Relaxed point defects in HfW4Te8 (F-43m)

Each is one defect in a periodic cell, named by the atoms that it adds and removes. Nearby atoms may have rearranged, and its site needn't be the most stable one. Unless it was free, the lattice is the bulk crystal's, which may come from another functional.

One Te vacancy (Hf5Te39W20), relaxed in r2SCAN+rVV10:
64
Lattice="0 11.0864 0 5.5432 5.5432 -11.0864 -16.6296 -11.0864 5.5432" pbc="T T T"
W 4.503 12.085 -10.033
Te 4.001 9.503 -9.585
Te 1.589 12.573 -9.514
Te 3.993 15.094 -9.515
Te -1.502 1.523 -7.09
Te -4.019 4.045 -7.074
Te 1.582 4.004 -7.108
Te -1.542 7.117 -7.101
Te -3.984 9.542 -7.098
Te 1.499 9.498 -7.103
W -6.581 4.518 -6.573
W -4.51 6.603 -6.572
W -1.043 10.045 -6.586
W 1.054 12.081 -6.603
Hf 0.026 5.563 -5.565
Hf -11.079 -5.511 -5.508
Hf -5.535 0.021 -5.547
W -10.05 -1.052 -4.489
W -1.025 1.039 -4.528
W -4.489 4.513 -4.507
W -6.569 6.593 -4.479
W 1.04 10.033 -4.527
Te -3.948 1.585 -4.059
Te -9.497 -3.973 -3.958
Te -9.566 1.509 -3.99
Te -7.052 4.024 -4.011
Te -1.524 4 -4.003
Te -4.006 7.076 -4.004
Te 1.553 7.101 -3.969
Te -1.524 9.57 -4.019
Te 1.539 12.596 -4.041
Te -7.065 -1.53 -3.947
Te -12.64 -4.044 -1.562
Te -12.641 1.544 -1.564
Te -9.51 -1.539 -1.527
Te -3.967 -1.489 -1.485
Te -7.025 1.57 -1.489
Te -1.538 1.567 -1.545
Te -9.553 4.03 -1.514
Te -3.944 3.975 -1.545
Te -7.063 7.114 -1.51
Te -1.512 7.065 -1.505
W -12.119 -6.586 -1.034
W -10.06 -4.494 -1.042
W -6.53 -0.994 -0.991
W -1.019 4.501 -1.039
W -4.498 1.038 -0.837
Hf -11.102 0.002 0.017
Hf -5.511 5.507 0.016
W -12.135 -4.49 1.021
W -4.5 -0.83 1.037
W -6.37 1.038 1.034
W -10.055 4.518 1.045
Te -12.616 -7.049 1.53
Te -9.568 -4 1.516
Te -12.664 -1.559 1.559
Te -7.026 -1.485 1.571
Te -9.606 1.586 1.58
Te -7.08 3.978 1.574
Te -15.085 -7.066 4.034
Te -12.646 -3.969 3.991
Te -15.088 -1.541 4.008
Te -12.618 1.538 4.048
W -15.581 -4.506 4.527
